Relaxed crystal structures

Gd2Si2O7 (P21/c), relaxed in r2SCAN:
{"group": "P2_1/c", "cell": {"a": 6.561, "b": 6.658, "c": 12.55, "beta": 107.79}, "sites": [["Gd", "4e", 0.0284, 0.1084, 0.3624], ["Gd", "4e", 0.3484, 0.1783, 0.1545], ["Si", "4e", 0.2097, 0.5765, 0.3894], ["Si", "4e", 0.3967, 0.674, 0.0851], ["O", "4e", 0.0033, 0.7217, 0.3328], ["O", "4e", 0.1618, 0.108, 0.9601], ["O", "4e", 0.2241, 0.0113, 0.5487], ["O", "4e", 0.2902, 0.6685, 0.6505], ["O", "4e", 0.2972, 0.5092, 0.2873], ["O", "4e", 0.3742, 0.0901, 0.341], ["O", "4e", 0.4074, 0.7166, 0.4683]]}

Fe19Si12O48 (P-1), relaxed in r2SCAN:
{"group": "P-1", "cell": {"a": 7.594, "b": 11.226, "c": 11.277, "alpha": 68.16, "beta": 74.59, "gamma": 81.45}, "sites": [["Fe", "1a", 0, 0, 0], ["Fe", "2i", 0.0728, 0.3253, 0.2681], ["Fe", "2i", 0.0709, 0.3309, 0.7723], ["Fe", "2i", 0.258, 0.0067, 0.2272], ["Fe", "2i", 0.2614, 0.0071, 0.73], ["Fe", "2i", 0.3184, 0.8412, 0.5018], ["Fe", "2i", 0.3157, 0.3425, 0.4961], ["Fe", "2i", 0.3309, 0.3325, 0.001], ["Fe", "2i", 0.3989, 0.6636, 0.2663], ["Fe", "2i", 0.4066, 0.6621, 0.7812], ["Si", "2i", 0.0124, 0.7601, 0.4043], ["Si", "2i", 0.0525, 0.8036, 0.9057], ["Si", "2i", 0.2798, 0.5305, 0.0952], ["Si", "2i", 0.329, 0.5727, 0.596], ["Si", "2i", 0.3389, 0.0971, 0.4041], ["Si", "2i", 0.3844, 0.1363, 0.9043], ["O", "2i", 0.0185, 0.0436, 0.167], ["O", "2i", 0.0357, 0.802, 0.0536], ["O", "2i", 0.0618, 0.3028, 0.0994], ["O", "2i", 0.069, 0.5256, 0.1805], ["O", "2i", 0.0903, 0.323, 0.4458], ["O", "2i", 0.1309, 0.6702, 0.3228], ["O", "2i", 0.1299, 0.871, 0.3971], ["O", "2i", 0.1648, 0.1928, 0.6667], ["O", "2i", 0.185, 0.1469, 0.3176], ["O", "2i", 0.2063, 0.6714, 0.6678], ["O", "2i", 0.2231, 0.4584, 0.6003], ["O", "2i", 0.2635, 0.8084, 0.8201], ["O", "2i", 0.2621, -0.0019, 0.5528], ["O", "2i", 0.2673, 0.0316, 0.8983], ["O", "2i", 0.2939, 0.5296, 0.9485], ["O", "2i", 0.3148, 0.2893, 0.8318], ["O", "2i", 0.3526, 0.3785, 0.1668], ["O", "2i", 0.3672, 0.1353, 0.0523], ["O", "2i", 0.3988, 0.6355, 0.0986], ["O", "2i", 0.4041, 0.8628, 0.179], ["O", "2i", 0.4215, 0.6734, 0.4488], ["O", "2i", 0.4549, 0.2083, 0.4036], ["O", "2i", 0.4628, 0.9964, 0.3322], ["O", "2i", 0.4941, 0.4749, 0.3348]]}

NiSiO3 (C2/c), relaxed in r2SCAN:
{"group": "C2/c", "cell": {"a": 9.977, "b": 8.764, "c": 5.286, "beta": 112.63}, "sites": [["Ni", "4e", 0, 0.0948, 0.25], ["Ni", "4e", 0, 0.7449, 0.25], ["Si", "8f", 0.2064, 0.4097, 0.2009], ["O", "8f", 0.1169, 0.0912, 0.6647], ["O", "8f", 0.123, 0.25, 0.1538], ["O", "8f", 0.1513, 0.4743, 0.884]]}

Co2SiO4 (Imma), relaxed in r2SCAN:
{"group": "Imma", "cell": {"a": 5.728, "b": 11.5, "c": 8.306}, "sites": [["Co", "4a", 0, 0, 0], ["Co", "4e", 0, 0.25, 0.0256], ["Co", "8g", 0.25, 0.6238, 0.25], ["Si", "8h", 0, 0.1215, 0.3834], ["O", "4e", 0, 0.25, 0.2838], ["O", "4e", 0, 0.25, 0.7806], ["O", "8h", 0, 0.0135, 0.2567], ["O", "16j", 0.2364, 0.1232, 0.4939]]}

Fe3Si2O8 (P21/c), relaxed in HSE06:
{"group": "P2_1/c", "cell": {"a": 5.809, "b": 4.829, "c": 10.187, "beta": 90.88}, "sites": [["Fe", "2a", 0, 0, 0], ["Fe", "4e", 0.2605, 0.0001, 0.7262], ["Si", "4e", 0.2473, 0.5549, 0.9029], ["O", "4e", 0.029, 0.7214, 0.8299], ["O", "4e", 0.2337, 0.2228, 0.8925], ["O", "4e", 0.2405, 0.6669, 0.0528], ["O", "4e", 0.4541, 0.6924, 0.817]]}

Fe7Si4O16 (P21/c), relaxed in r2SCAN:
{"group": "P2_1/c", "cell": {"a": 11.81, "b": 4.831, "c": 10.279, "beta": 90.89}, "sites": [["Fe", "2a", 0, 0, 0], ["Fe", "4e", 0.1267, 0.0159, 0.2806], ["Fe", "4e", 0.2659, 0.5034, 0.5045], ["Fe", "4e", 0.3827, 0.5054, 0.2299], ["Si", "4e", 0.1291, 0.5688, 0.0985], ["Si", "4e", 0.3764, 0.0669, 0.4054], ["O", "4e", 0.0186, 0.7104, 0.1674], ["O", "4e", 0.1252, 0.2329, 0.0937], ["O", "4e", 0.1291, 0.7119, 0.9525], ["O", "4e", 0.2381, 0.7176, 0.1704], ["O", "4e", 0.2665, 0.2258, 0.3333], ["O", "4e", 0.3691, 0.7358, 0.3987], ["O", "4e", 0.367, 0.1868, 0.554], ["O", "4e", 0.4798, 0.1994, 0.3233]]}

Fe2SiO4 (R3m), relaxed in r2SCAN:
{"group": "R3m", "cell": {"a": 5.695, "c": 14.657}, "sites": [["Fe", "3a", 0, 0, 0], ["Fe", "9b", 0.1502, 0.8498, 0.8299], ["Si", "3a", 0, 0, 0.3692], ["Si", "3a", 0, 0, 0.6198], ["O", "3a", 0, 0, 0.2572], ["O", "3a", 0, 0, 0.7301], ["O", "9b", 0.1573, 0.8427, 0.5842], ["O", "9b", 0.1768, 0.8232, 0.0786]]}

MnSiO3 (C2/c), relaxed in r2SCAN:
{"group": "C2/c", "cell": {"a": 9.886, "b": 9.299, "c": 5.342, "beta": 109.55}, "sites": [["Mn", "4e", 0, 0.1051, 0.25], ["Mn", "4e", 0, 0.7496, 0.25], ["Si", "8f", 0.2005, 0.4155, 0.2319], ["O", "8f", 0.1249, 0.0867, 0.6587], ["O", "8f", 0.125, 0.2626, 0.1356], ["O", "8f", 0.1467, 0.4787, 0.4696]]}

Gd2SiO5 (P21/c), relaxed in r2SCAN:
{"group": "P2_1/c", "cell": {"a": 9.138, "b": 7.045, "c": 6.749, "beta": 107.44}, "sites": [["Gd", "4e", 0.0258, 0.1246, 0.2338], ["Gd", "4e", 0.3858, 0.1462, 0.0831], ["Si", "4e", 0.2979, 0.5868, 0.039], ["O", "4e", 0.1152, 0.637, 0.9925], ["O", "4e", 0.1165, 0.1203, 0.948], ["O", "4e", 0.2949, 0.0695, 0.356], ["O", "4e", 0.3666, 0.0427, 0.7452], ["O", "4e", 0.404, 0.7311, 0.5494]]}
